Relaxed crystal structures

UPt6Cu (P4/mmm), relaxed in r2SCAN:
{"group": "P4/mmm", "cell": {"a": 5.687, "c": 3.979}, "sites": [["U", "1a", 0, 0, 0], ["Pt", "2f", 0, 0.5, 0], ["Pt", "4k", 0.2553, 0.2553, 0.5], ["Cu", "1c", 0.5, 0.5, 0]]}

Ni6BeSi (P4/mmm), relaxed in r2SCAN:
{"group": "P4/mmm", "cell": {"a": 4.848, "c": 3.446}, "sites": [["Ni", "2e", 0, 0.5, 0.5], ["Ni", "4j", 0.2481, 0.2481, 0], ["Be", "1b", 0, 0, 0.5], ["Si", "1d", 0.5, 0.5, 0.5]]}

UPd6Cu (P4/mmm), relaxed in r2SCAN:
{"group": "P4/mmm", "cell": {"a": 5.621, "c": 3.992}, "sites": [["U", "1a", 0, 0, 0], ["Pd", "2f", 0, 0.5, 0], ["Pd", "4k", 0.2552, 0.2552, 0.5], ["Cu", "1c", 0.5, 0.5, 0]]}

TiNi7 (P4/mmm), relaxed in r2SCAN:
{"group": "P4/mmm", "cell": {"a": 4.999, "c": 3.513}, "sites": [["Ti", "1a", 0, 0, 0], ["Ni", "2f", 0, 0.5, 0], ["Ni", "4k", 0.2548, 0.2548, 0.5], ["Ni", "1c", 0.5, 0.5, 0]]}
